Hf2TaNb5S12 (P1)

Hf2TaNb5S12 was derived from ZrNb3O6 (R-3; itself a constructed crystal) by replacing 16.7% of the Nb by Ta in an ordered pattern, then replacing O by S, then replacing Zr by Hf.

How was it computed?
Our DFT code relaxed the cell in HSE06, with our DFT code's soft PAW datasets, plane waves to 420 eV, Gaussian smearing of 0.02 eV, and energies, forces and stresses corrected to twice the k-points along each axis by r2SCAN's change. A copy was also relaxed with r2SCAN (our DFT code).

Computing times, on virtual CPUs of a shared AMD EPYC server
Method | k-points | One run
HSE06 (our DFT code) | 2×2×2 | 70 s on 2 CPUs
r2SCAN (our DFT code) | 3×3×3 | 3.1 min on 1 CPU
TPSS (VASP) | 3×3×3 | not given
LC-ωPBE (our DFT code) | 2×2×2 | 2.5 min on 2 CPUs
One run is the wall time to compute the 20-atom cell from scratch, at fixed geometry with those k-points, plus any analysis of its bands, orbitals and charges, which differs between methods. Semilocal runs correct the energies, forces and stresses of HSE06 (our DFT code) and LC-ωPBE (our DFT code) for a coarse k-mesh, and a single run's time leaves them out.

The formation energy's elemental references include the S8 molecule. The HSE06 k-mesh is coarse, which can put its gap about 0.05 eV off.

Where are the atoms?
The crystal is triclinic (P1). Its primitive cell in extended XYZ format, in Å:
20
Lattice="4.6384 2.6724 5.6851 -4.6342 2.6739 5.6806 0.0034 -5.3469 5.683" pbc="T T T"
S -0.737 1.897 11.373
S 0.743 -1.896 5.672
S -1.264 -1.596 11.382
S 1.267 1.591 5.676
S 2.016 -0.306 11.374
S -2.001 0.321 5.676
S 3.209 1.176 8.485
S -3.204 -1.174 8.565
S -2.614 2.193 8.474
S 2.625 -2.189 8.567
S -0.582 -3.364 8.483
S 0.583 3.364 8.56
Hf 0.005 -0.006 4.171
Hf 0.007 0.01 12.871
Ta -0.588 1.626 7.32
Nb 0.602 -1.642 9.738
Nb -1.117 -1.338 7.312
Nb 1.12 1.334 9.736
Nb 1.721 -0.305 7.315
Nb -1.715 0.298 9.738

What is known of its stability?
At 0 K, HSE06 finds no imaginary vibration at the zone centre.

What does the calculation predict?
Property | Method and value
Band gap (eV) | HSE06 gives 1.13, r2SCAN gives 0.69
Formation energy (eV/atom) | HSE06 gives −1.283, r2SCAN gives −1.329
Volume per atom (Å³) | HSE06 gives 21.13, r2SCAN gives 21.36

In HSE06 the gap is direct. LC-ωPBE typically makes a semiconductor's gap 4.5 eV too wide. The hybrid LC-ωPBE in our DFT code disagrees on the band gap, giving 5.70 eV. PBEsol in our DFT code disagrees on the band gap, giving 0.31 eV.